Relaxed point defects in PtCu26Al3Sc6 (P-4m2)

Each is one defect in a periodic cell, named by the atoms that it adds and removes. Nearby atoms may have rearranged, and its site needn't be the most stable one. Unless it was free, the lattice is the bulk crystal's, which may come from another functional.

One Sc vacancy (Al12Cu104Pt4Sc23), relaxed in r2SCAN:
143
Lattice="9.6846 0 0 9.6846 9.6846 0 19.3692 0 20.6446" pbc="T T T"
Pt 9.685 0.002 0.004
Pt 9.685 4.841 0.004
Pt 14.527 4.843 0.002
Pt 14.527 9.684 0.002
Cu 2.421 1.219 0.892
Cu 7.264 1.219 0.892
Cu 7.264 3.624 0.892
Cu 12.105 3.624 0.892
Cu 7.264 6.061 0.897
Cu 12.105 6.061 0.897
Cu 12.105 8.466 0.897
Cu 16.949 8.466 0.897
Sc 4.842 2.421 1.593
Sc 9.685 2.421 1.594
Sc 9.685 7.263 1.593
Sc 14.527 7.263 1.593
Cu 3.619 0.006 2.615
Cu 6.066 0.006 2.615
Cu 8.461 0.006 2.617
Cu 10.908 0.006 2.617
Cu 8.461 4.837 2.617
Cu 10.908 4.837 2.617
Cu 13.304 4.836 2.615
Cu 15.75 4.836 2.615
Al 7.265 2.421 3.431
Al 12.105 2.421 3.431
Al 12.107 7.263 3.439
Al 16.947 7.263 3.439
Cu 9.685 1.223 4.329
Cu 14.527 1.225 4.324
Cu 9.685 3.619 4.329
Cu 14.527 3.617 4.324
Cu 14.527 6.064 4.31
Cu 19.369 6.067 4.309
Cu 14.527 8.463 4.31
Cu 19.369 8.46 4.309
Sc 7.266 0.006 5.27
Sc 12.103 0.006 5.27
Sc 12.103 4.836 5.27
Sc 16.951 4.836 5.27
Cu 13.31 2.421 6.041
Cu 15.744 2.421 6.041
Cu 13.319 7.263 6.023
Cu 15.735 7.263 6.023
Cu 18.155 7.263 6.018
Cu 20.584 7.263 6.018
Cu 8.489 2.421 6.051
Cu 10.881 2.421 6.051
Cu 14.527 4.846 6.872
Cu 19.369 4.859 6.891
Cu 19.369 9.668 6.891
Cu 24.211 9.68 6.872
Cu 12.066 1.221 7.78
Cu 16.988 1.221 7.78
Cu 12.066 3.621 7.78
Cu 16.988 3.621 7.78
Cu 16.956 6.048 7.766
Cu 21.782 6.048 7.766
Cu 16.956 8.479 7.766
Cu 21.782 8.479 7.766
Sc 14.527 2.421 8.537
Sc 19.369 7.263 8.521
Sc 24.211 7.263 8.516
Cu 13.3 0.016 9.468
Cu 15.753 0.016 9.468
Cu 15.753 4.826 9.468
Cu 18.156 4.845 9.474
Cu 20.582 4.845 9.474
Cu 22.985 4.826 9.468
Cu 20.582 9.682 9.474
Cu 27.841 9.682 9.474
Al 17.064 2.421 10.248
Al 21.675 2.421 10.248
Al 21.802 7.263 10.327
Al 26.621 7.263 10.327
Cu 14.527 1.222 11.18
Cu 19.369 1.223 11.163
Cu 14.527 3.621 11.18
Cu 19.369 3.619 11.163
Cu 19.369 6.061 11.175
Cu 24.211 6.058 11.164
Cu 19.369 8.466 11.175
Cu 24.211 8.469 11.164
Sc 12.103 0.017 12.128
Sc 16.951 0.017 12.128
Sc 16.951 4.825 12.128
Sc 21.788 4.825 12.128
Cu 15.731 2.421 12.884
Cu 18.161 2.421 12.87
Cu 20.578 2.421 12.87
Cu 23.007 2.421 12.884
Cu 20.58 7.263 12.877
Cu 23.002 7.263 12.87
Cu 25.421 7.263 12.87
Cu 27.843 7.263 12.877
Cu 19.369 4.849 13.767
Cu 24.211 4.844 13.762
Cu 24.211 9.683 13.762
Cu 29.054 9.678 13.767
Cu 16.952 1.21 14.623
Cu 21.787 1.21 14.623
Cu 21.787 3.632 14.623
Cu 26.636 3.632 14.623
Cu 21.793 6.051 14.621
Cu 26.63 6.051 14.621
Cu 26.63 8.476 14.621
Cu 31.478 8.476 14.621
Sc 19.369 2.421 15.379
Sc 24.211 2.421 15.382
Sc 24.211 7.263 15.369
Sc 29.054 7.263 15.371
Cu 15.75 0.001 16.334
Cu 22.988 0.001 16.334
Cu 20.593 4.845 16.334
Cu 22.988 4.842 16.334
Cu 25.435 4.842 16.334
Cu 27.83 4.845 16.334
Cu 27.83 9.682 16.334
Cu 30.278 9.682 16.334
Al 21.79 2.421 17.206
Al 26.633 2.421 17.206
Al 26.631 7.263 17.203
Al 31.476 7.263 17.203
Cu 19.369 1.223 18.032
Cu 24.211 1.223 18.035
Cu 24.211 3.619 18.035
Cu 29.054 3.62 18.032
Cu 24.211 6.067 18.032
Cu 29.054 6.066 18.033
Cu 29.054 8.461 18.033
Cu 33.896 8.46 18.032
Sc 26.633 4.844 19.052
Sc 31.474 4.844 19.052
Sc 31.474 9.683 19.052
Sc 36.318 9.683 19.052
Cu 22.993 2.421 19.754
Cu 25.43 2.421 19.754
Cu 27.835 2.421 19.751
Cu 30.272 2.421 19.751
Cu 27.835 7.263 19.754
Cu 30.272 7.263 19.754
Cu 32.677 7.263 19.755
Cu 35.115 7.263 19.755

One Pt vacancy (Al12Cu104Pt3Sc24), relaxed in r2SCAN:
143
Lattice="9.6846 0 0 9.6846 9.6846 0 19.3692 0 20.6446" pbc="T T T"
Cu 9.685 9.636 0.038
Cu 2.387 1.189 0.849
Cu 7.299 1.189 0.849
Cu 7.275 3.598 0.863
Cu 12.095 3.598 0.863
Cu 7.267 6.042 0.865
Cu 12.104 6.042 0.865
Cu 12.098 8.452 0.878
Cu 16.957 8.452 0.878
Sc 4.843 2.404 1.565
Sc 9.685 2.431 1.567
Sc 9.685 7.208 1.592
Sc 14.528 7.252 1.571
Cu 3.618 0 2.589
Cu 6.068 0 2.589
Cu 8.458 4.821 2.591
Cu 10.912 4.821 2.591
Cu 13.304 4.828 2.584
Cu 15.752 4.828 2.584
Cu 18.148 9.672 2.586
Cu 20.592 9.672 2.586
Al 7.266 2.411 3.421
Al 12.105 2.411 3.421
Al 12.112 7.253 3.427
Al 16.943 7.253 3.427
Cu 9.685 1.21 4.285
Cu 14.528 1.217 4.292
Cu 9.685 3.608 4.292
Cu 14.528 3.612 4.286
Cu 14.528 6.055 4.289
Cu 19.37 6.051 4.292
Cu 19.37 8.45 4.282
Cu 14.528 8.455 4.286
Sc 12.109 4.835 5.257
Sc 16.946 4.835 5.257
Sc 16.943 9.68 5.26
Sc 21.797 9.68 5.26
Cu 8.475 2.411 5.998
Cu 10.896 2.411 5.998
Cu 13.32 2.421 6.004
Cu 15.735 2.421 6.004
Cu 13.319 7.259 6.001
Cu 15.736 7.259 6.001
Cu 18.159 7.261 5.997
Cu 20.581 7.261 5.997
Cu 9.685 0.002 6.87
Cu 14.528 0 6.878
Cu 14.528 4.843 6.877
Cu 19.37 4.842 6.873
Cu 16.949 6.051 7.749
Cu 21.791 6.051 7.749
Cu 12.108 1.209 7.752
Cu 16.947 1.209 7.752
Cu 12.103 3.634 7.752
Cu 16.952 3.634 7.752
Cu 16.95 8.476 7.751
Cu 21.79 8.476 7.751
Sc 14.528 2.423 8.493
Sc 19.37 2.425 8.485
Sc 19.37 7.265 8.484
Sc 24.212 7.27 8.49
Cu 10.906 0.003 9.464
Cu 13.307 0.003 9.465
Cu 15.748 0.003 9.465
Cu 18.15 0.003 9.464
Cu 15.748 4.847 9.465
Cu 22.991 4.847 9.465
Cu 18.15 4.851 9.465
Cu 20.59 4.851 9.465
Al 16.951 2.429 10.318
Al 21.789 2.429 10.318
Al 21.789 7.276 10.318
Al 26.635 7.276 10.318
Cu 14.528 1.228 11.169
Cu 19.37 1.23 11.166
Cu 14.528 3.631 11.173
Cu 19.37 3.632 11.17
Cu 19.37 6.075 11.176
Cu 24.212 6.073 11.174
Cu 19.37 8.473 11.171
Cu 24.212 8.472 11.176
Sc 12.107 0.013 12.149
Sc 16.948 0.013 12.149
Sc 16.953 4.861 12.143
Sc 21.787 4.861 12.143
Cu 15.739 2.427 12.879
Cu 18.162 2.432 12.878
Cu 20.578 2.432 12.878
Cu 23.001 2.427 12.879
Cu 20.575 7.284 12.895
Cu 23.001 7.28 12.891
Cu 25.424 7.28 12.891
Cu 27.85 7.284 12.895
Cu 14.528 0.015 13.758
Cu 19.37 0.027 13.773
Cu 19.37 4.874 13.764
Cu 24.212 4.873 13.753
Cu 16.964 1.236 14.648
Cu 21.776 1.236 14.648
Cu 21.795 3.662 14.609
Cu 26.63 3.662 14.609
Cu 21.781 6.081 14.646
Cu 26.644 6.081 14.646
Cu 26.653 8.505 14.649
Cu 31.456 8.505 14.649
Sc 19.37 2.448 15.357
Sc 24.212 2.44 15.354
Sc 24.212 7.291 15.37
Sc 29.055 7.301 15.403
Cu 15.758 0.02 16.341
Cu 22.981 0.02 16.341
Cu 20.589 4.839 16.341
Cu 22.993 4.85 16.327
Cu 25.432 4.85 16.327
Cu 27.835 4.839 16.341
Cu 18.166 0.087 16.409
Cu 20.574 0.087 16.409
Al 21.817 2.446 17.186
Al 26.608 2.446 17.186
Al 26.629 7.259 17.207
Al 31.48 7.259 17.207
Cu 24.212 1.226 18.029
Cu 29.055 3.483 17.963
Cu 24.212 3.619 18.021
Cu 29.055 6.042 18.046
Cu 24.212 6.061 18.029
Cu 33.897 8.457 18.025
Cu 29.055 8.511 18.062
Sc 26.66 4.816 19.035
Sc 31.449 4.816 19.035
Sc 31.512 9.672 19.025
Sc 36.281 9.672 19.025
Cu 27.86 2.333 19.677
Cu 30.249 2.333 19.677
Cu 22.983 2.41 19.733
Cu 25.442 2.41 19.733
Cu 32.673 7.247 19.739
Cu 35.121 7.247 19.739
Cu 27.845 7.283 19.744
Cu 30.264 7.283 19.744
Pt 24.212 4.819 20.614
Pt 29.055 4.831 20.625
Pt 33.897 9.673 20.631

One Cu vacancy (Al12Cu103Pt4Sc24), relaxed in r2SCAN:
143
Lattice="9.6846 0 0 9.6846 9.6846 0 19.3692 0 20.6446" pbc="T T T"
Pt 9.69 4.866 0.026
Pt 9.69 9.661 0.026
Cu 2.392 1.224 0.861
Cu 7.27 1.219 0.876
Cu 7.27 3.624 0.876
Cu 12.077 3.618 0.861
Cu 7.245 6.062 0.89
Cu 12.095 6.058 0.887
Cu 12.095 8.469 0.887
Cu 16.929 8.465 0.89
Sc 9.697 2.421 1.548
Sc 4.823 2.421 1.576
Sc 9.673 7.263 1.593
Sc 14.512 7.263 1.59
Cu 6.051 0.012 2.596
Cu 8.446 0.007 2.609
Cu 10.893 0.01 2.595
Cu 8.446 4.835 2.609
Cu 10.893 4.832 2.595
Cu 13.288 4.844 2.608
Cu 15.736 4.831 2.596
Cu 13.288 9.683 2.608
Al 7.264 2.421 3.418
Al 12.088 2.421 3.426
Al 12.098 7.263 3.432
Al 16.935 7.263 3.435
Cu 9.681 1.225 4.3
Cu 14.515 1.226 4.297
Cu 9.681 3.617 4.3
Cu 14.515 3.617 4.297
Cu 14.527 6.064 4.302
Cu 19.362 6.065 4.299
Cu 14.527 8.463 4.302
Cu 19.362 8.462 4.299
Sc 7.256 0.003 5.266
Sc 12.099 0.004 5.264
Sc 12.099 4.839 5.264
Sc 16.941 4.839 5.266
Cu 8.469 2.421 6.008
Cu 10.889 2.421 6.013
Cu 13.313 2.421 6.014
Cu 15.73 2.421 6.009
Cu 13.315 7.263 6.007
Cu 15.735 7.263 6.012
Cu 18.157 7.263 6.01
Cu 20.577 7.263 6.006
Cu 9.681 0.001 6.878
Cu 14.522 0 6.88
Cu 14.522 4.843 6.88
Cu 19.365 4.841 6.878
Cu 12.105 1.208 7.76
Cu 16.945 1.209 7.758
Cu 12.105 3.634 7.76
Cu 16.945 3.633 7.758
Cu 16.95 6.051 7.758
Cu 21.79 6.051 7.756
Cu 16.95 8.476 7.758
Cu 21.79 8.476 7.756
Sc 14.527 2.421 8.5
Sc 19.368 2.421 8.497
Sc 19.368 7.263 8.495
Sc 24.212 7.263 8.496
Cu 13.308 -0.001 9.47
Cu 18.15 0.001 9.47
Cu 15.749 4.845 9.47
Cu 18.15 4.841 9.47
Cu 20.591 4.845 9.47
Cu 22.993 4.843 9.47
Cu 20.591 9.682 9.47
Cu 25.434 9.682 9.47
Al 12.106 2.421 10.323
Al 16.952 2.421 10.325
Al 21.792 7.263 10.322
Al 26.633 7.263 10.325
Cu 14.535 1.22 11.175
Cu 19.371 1.221 11.176
Cu 14.535 3.622 11.175
Cu 19.371 3.622 11.176
Cu 19.369 6.063 11.177
Cu 24.217 6.063 11.178
Cu 19.369 8.464 11.177
Cu 24.217 8.464 11.178
Sc 12.109 0 12.147
Sc 21.793 4.843 12.147
Sc 16.955 -0.001 12.156
Sc 16.955 4.843 12.156
Cu 15.747 2.421 12.887
Cu 18.173 2.421 12.896
Cu 20.584 2.421 12.885
Cu 23.01 2.421 12.881
Cu 20.58 7.263 12.887
Cu 23.006 7.263 12.888
Cu 25.427 7.263 12.894
Cu 27.851 7.263 12.896
Cu 19.379 0.005 13.775
Cu 19.379 4.837 13.775
Cu 24.219 4.846 13.759
Cu 24.219 9.681 13.759
Cu 16.964 1.211 14.642
Cu 21.798 1.211 14.631
Cu 21.798 3.632 14.631
Cu 26.648 3.632 14.642
Cu 21.786 6.052 14.635
Cu 31.471 8.475 14.635
Cu 26.644 6.051 14.651
Cu 26.644 8.476 14.651
Sc 19.388 2.421 15.4
Sc 24.224 2.421 15.362
Sc 24.216 7.263 15.373
Sc 29.059 7.263 15.386
Cu 23.007 4.847 16.322
Cu 32.691 9.68 16.322
Cu 15.763 0.009 16.355
Cu 18.163 0.022 16.365
Cu 20.607 0.008 16.358
Cu 20.607 4.834 16.358
Cu 25.447 4.833 16.355
Cu 27.848 4.82 16.365
Al 21.812 2.421 17.172
Al 26.636 2.421 17.215
Al 26.632 7.263 17.206
Al 31.479 7.263 17.204
Cu 24.188 1.226 18.042
Cu 24.188 3.617 18.042
Cu 24.203 6.065 18.037
Cu 33.888 8.462 18.037
Cu 19.447 1.242 18.103
Cu 29.131 3.6 18.103
Cu 29.059 6.057 18.05
Cu 29.059 8.47 18.05
Sc 21.774 0.01 19.056
Sc 26.629 0.008 19.052
Sc 26.629 4.834 19.052
Sc 31.458 4.832 19.056
Cu 22.907 2.421 19.726
Cu 27.821 7.263 19.74
Cu 25.417 2.421 19.75
Cu 27.868 2.421 19.751
Cu 30.274 7.263 19.751
Cu 32.672 7.263 19.752
Cu 35.109 7.263 19.75
Pt 24.187 0.014 20.638
Pt 33.871 4.828 20.638

One Al vacancy (Al11Cu104Pt4Sc24), relaxed in r2SCAN:
143
Lattice="9.6846 0 0 9.6846 9.6846 0 19.3692 0 20.6446" pbc="T T T"
Pt 4.858 0.021 0.03
Pt 9.688 0.009 0.014
Pt 9.692 4.864 0.012
Pt 14.543 4.866 0.015
Cu 2.44 1.238 0.909
Cu 7.265 1.247 0.928
Cu 7.278 3.641 0.896
Cu 12.113 3.651 0.88
Cu 7.268 6.085 0.924
Cu 12.124 6.085 0.926
Cu 12.126 8.492 0.925
Cu 16.938 8.492 0.929
Sc 4.807 2.448 1.635
Sc 9.748 2.43 1.647
Sc 9.691 7.289 1.605
Sc 14.538 7.294 1.631
Cu 8.46 0.019 2.629
Cu 10.928 0.021 2.621
Cu 8.473 4.839 2.615
Cu 13.31 4.828 2.62
Cu 15.753 4.832 2.62
Cu 10.913 4.853 2.607
Cu 3.645 0.071 2.659
Cu 6.051 0.1 2.686
Al 7.295 2.439 3.433
Cu 12.072 2.444 3.411
Al 12.111 7.265 3.457
Al 16.962 7.258 3.456
Cu 14.539 3.485 4.244
Cu 9.697 1.221 4.315
Cu 9.686 3.621 4.314
Cu 14.527 6.032 4.319
Cu 19.383 6.056 4.307
Cu 14.532 8.501 4.316
Cu 19.386 8.463 4.304
Sc 12.12 0.043 5.211
Sc 12.135 4.77 5.207
Sc 16.925 4.814 5.264
Sc 16.96 9.669 5.266
Cu 15.724 2.337 5.932
Cu 8.476 2.406 5.999
Cu 10.909 2.412 6.002
Cu 13.353 2.362 5.965
Cu 18.165 7.247 5.999
Cu 13.321 7.267 5.99
Cu 15.741 7.263 5.996
Cu 20.596 7.254 5.994
Cu 14.529 4.839 6.89
Cu 19.376 4.825 6.86
Cu 24.219 9.639 6.926
Cu 19.382 9.669 6.871
Cu 12.13 1.187 7.731
Cu 16.937 1.186 7.735
Cu 12.12 3.612 7.737
Cu 16.94 3.607 7.738
Cu 16.95 6.028 7.741
Cu 21.803 6.024 7.724
Cu 21.797 8.462 7.741
Cu 16.96 8.452 7.759
Sc 14.537 2.401 8.48
Sc 19.374 2.405 8.488
Sc 24.215 7.237 8.488
Sc 19.381 7.251 8.483
Cu 15.753 4.823 9.457
Cu 18.154 4.827 9.453
Cu 20.597 4.832 9.452
Cu 22.997 4.824 9.455
Cu 20.599 9.679 9.456
Cu 22.997 9.668 9.467
Cu 25.443 9.668 9.471
Cu 27.842 9.681 9.456
Al 12.116 2.409 10.31
Al 16.952 2.408 10.314
Al 16.958 7.252 10.316
Al 21.796 7.253 10.315
Cu 14.535 1.208 11.171
Cu 19.378 1.213 11.169
Cu 14.534 3.608 11.167
Cu 19.377 3.611 11.163
Cu 24.219 6.048 11.167
Cu 19.375 6.053 11.165
Cu 19.376 8.456 11.164
Cu 24.219 8.45 11.169
Sc 16.956 4.836 12.144
Sc 21.797 4.834 12.141
Sc 21.796 9.678 12.149
Sc 26.645 9.676 12.15
Cu 15.744 2.412 12.885
Cu 18.17 2.417 12.886
Cu 20.584 2.418 12.885
Cu 23.011 2.413 12.884
Cu 20.585 7.258 12.88
Cu 23.01 7.255 12.881
Cu 25.428 7.255 12.882
Cu 27.854 7.258 12.882
Cu 14.534 0 13.761
Cu 19.377 4.84 13.758
Cu 24.218 4.839 13.758
Cu 29.062 9.683 13.76
Cu 16.958 1.208 14.638
Cu 21.798 1.208 14.637
Cu 21.801 3.631 14.636
Cu 26.639 3.631 14.636
Cu 21.797 6.049 14.63
Cu 26.642 6.049 14.631
Cu 26.639 8.472 14.634
Cu 31.486 8.472 14.634
Sc 19.378 2.423 15.382
Sc 24.22 2.421 15.38
Sc 24.222 7.264 15.377
Sc 29.06 7.265 15.377
Cu 22.997 0 16.35
Cu 20.601 4.846 16.348
Cu 22.998 4.85 16.347
Cu 25.443 4.85 16.347
Cu 27.84 4.847 16.347
Cu 25.443 9.683 16.349
Cu 27.841 9.683 16.347
Cu 30.285 9.683 16.347
Al 21.8 2.428 17.217
Al 26.641 2.427 17.219
Al 26.641 7.274 17.216
Al 31.484 7.273 17.216
Cu 19.376 1.231 18.044
Cu 24.224 1.232 18.046
Cu 24.223 3.626 18.046
Cu 29.059 3.625 18.048
Cu 29.062 6.075 18.049
Cu 24.221 6.076 18.052
Cu 29.062 8.467 18.053
Cu 33.906 8.468 18.053
Sc 21.8 0.008 19.065
Sc 26.642 0.013 19.073
Sc 26.641 4.854 19.067
Sc 31.486 4.86 19.06
Cu 23.004 2.431 19.765
Cu 25.435 2.433 19.778
Cu 27.851 2.427 19.782
Cu 30.282 2.428 19.765
Cu 27.841 7.278 19.776
Cu 30.283 7.277 19.776
Cu 32.69 7.279 19.782
Cu 35.122 7.278 19.78
